Relaxed surfaces of YNiAl5 (P4/mmm)

Miller indices refer to the conventional cell with roughly a = 4.2 Å, c = 6.8 Å. A slab's termination, or an adsorbate's site, needn't be the most stable one. Unless it was free, the lattice is the bulk crystal's, which may come from another functional.

A (112) slab (20 Al, 4 Ni and 4 Y atoms), relaxed in r2SCAN:
28
Lattice="5.9404 0 0 0 9.0354 0 0 0 22.5359" pbc="T T F"
Al 1.378 2.166 7.616
Al 4.563 2.166 7.616
Y 0 5.057 7.79
Al 2.97 5.456 7.874
Al 1.435 7.766 8.027
Al 4.506 7.766 8.027
Ni 2.97 0.576 8.226
Al 1.47 0.534 10.022
Al 4.471 0.534 10.022
Y 2.97 3.195 9.983
Al 0 3.154 10.142
Ni 0 7.672 10.241
Al 1.514 5.807 10.314
Al 4.426 5.807 10.314
Al 1.456 7.629 12.222
Al 4.485 7.629 12.222
Ni 2.97 5.765 12.295
Al 2.97 1.247 12.394
Al 1.501 3.868 12.514
Al 4.44 3.868 12.514
Y 0 1.206 12.552
Ni 0 3.826 14.31
Al 1.535 5.67 14.509
Al 4.405 5.67 14.509
Al 0 7.981 14.662
Y 2.97 8.38 14.745
Al 1.592 2.236 14.92
Al 4.348 2.236 14.92

A (112) slab with H added as an adsorbate (40 Al, 1 H, 8 Ni and 8 Y atoms), relaxed in r2SCAN with the first 28 atoms held:
57
Lattice="5.9404 9.0354 0 -5.9404 9.0354 0 0 0 22.5359" pbc="T T F"
Al -1.378 2.166 6.366
Al 1.378 2.166 6.366
Al -1.378 11.201 6.366
Al 1.378 11.201 6.366
Y 0 5.057 6.54
Y 0 14.092 6.54
Al -2.97 5.456 6.624
Al 2.97 5.456 6.624
Al -4.506 7.766 6.777
Al -1.435 7.766 6.777
Al 1.435 7.766 6.777
Al 4.506 7.766 6.777
Ni -2.97 9.611 6.976
Ni 2.97 9.611 6.976
Y -2.97 12.23 8.733
Y 2.97 12.23 8.733
Al -4.471 9.569 8.772
Al -1.47 9.569 8.772
Al 1.47 9.569 8.772
Al 4.471 9.569 8.772
Al 0 3.154 8.892
Al 0 12.189 8.892
Ni 0 7.672 8.991
Ni 0 16.708 8.991
Al -1.514 5.807 9.064
Al 1.514 5.807 9.064
Al -1.514 14.843 9.064
Al 1.514 14.843 9.064
Ni 2.973 5.761 11.044
Al -1.456 7.628 10.973
Al 1.456 7.629 10.969
Al 4.479 7.63 10.963
Al -4.473 7.65 10.95
Ni -2.981 5.762 11.059
Al -2.972 10.282 11.14
Al 2.969 10.27 11.132
Y -0.006 1.207 11.315
Al -1.506 3.876 11.264
Al 1.504 3.876 11.276
Y -0.008 10.246 11.286
Al -1.477 12.921 11.276
Al 1.514 12.88 11.254
Ni -0.013 3.828 13.065
Ni 0.052 12.856 13.126
Al -1.568 14.709 13.24
Al 1.539 14.767 13.198
Al -1.527 5.685 13.273
Al 1.516 5.678 13.278
Al 0.005 8.011 13.428
Al -0.001 17.008 13.404
Y -2.975 8.39 13.48
Y 2.975 8.371 13.482
Al -1.61 11.255 13.638
Al 1.553 11.122 13.654
Al -4.352 11.286 13.674
Al 4.317 11.279 13.656
H 0.918 13.312 14.315

A (112) slab with H added as an adsorbate (40 Al, 1 H, 8 Ni and 8 Y atoms), relaxed in r2SCAN with the first 28 atoms held:
57
Lattice="5.9404 9.0354 0 -5.9404 9.0354 0 0 0 22.5359" pbc="T T F"
Al -1.378 2.166 6.366
Al 1.378 2.166 6.366
Al -1.378 11.201 6.366
Al 1.378 11.201 6.366
Y 0 5.057 6.54
Y 0 14.092 6.54
Al -2.97 5.456 6.624
Al 2.97 5.456 6.624
Al -4.506 7.766 6.777
Al -1.435 7.766 6.777
Al 1.435 7.766 6.777
Al 4.506 7.766 6.777
Ni -2.97 9.611 6.976
Ni 2.97 9.611 6.976
Y -2.97 12.23 8.733
Y 2.97 12.23 8.733
Al -4.471 9.569 8.772
Al -1.47 9.569 8.772
Al 1.47 9.569 8.772
Al 4.471 9.569 8.772
Al 0 3.154 8.892
Al 0 12.189 8.892
Ni 0 7.672 8.991
Ni 0 16.708 8.991
Al -1.514 5.807 9.064
Al 1.514 5.807 9.064
Al -1.514 14.843 9.064
Al 1.514 14.843 9.064
Ni 2.97 5.765 11.046
Al -4.476 7.646 10.96
Al -1.465 7.646 10.96
Al 1.451 7.629 10.977
Al 4.489 7.629 10.977
Ni -2.97 5.769 11.055
Al -2.97 10.266 11.146
Al 2.97 10.273 11.146
Y 0.001 1.216 11.289
Al -1.521 3.849 11.276
Al 1.503 3.873 11.27
Y -0.001 10.252 11.289
Al -1.503 12.909 11.27
Al 1.521 12.884 11.276
Ni 0.003 3.81 13.065
Ni -0.003 12.846 13.065
Al -1.433 5.705 13.163
Al 1.433 14.74 13.163
Al 1.54 5.672 13.278
Al -1.54 14.707 13.278
Al 0.017 8.035 13.424
Al -0.017 17.071 13.424
Y -2.97 8.338 13.5
Y 2.97 8.377 13.497
Al -4.353 11.242 13.676
Al -1.587 11.242 13.676
Al 1.577 11.237 13.683
Al 4.364 11.237 13.683
H -2.97 6.156 14.164
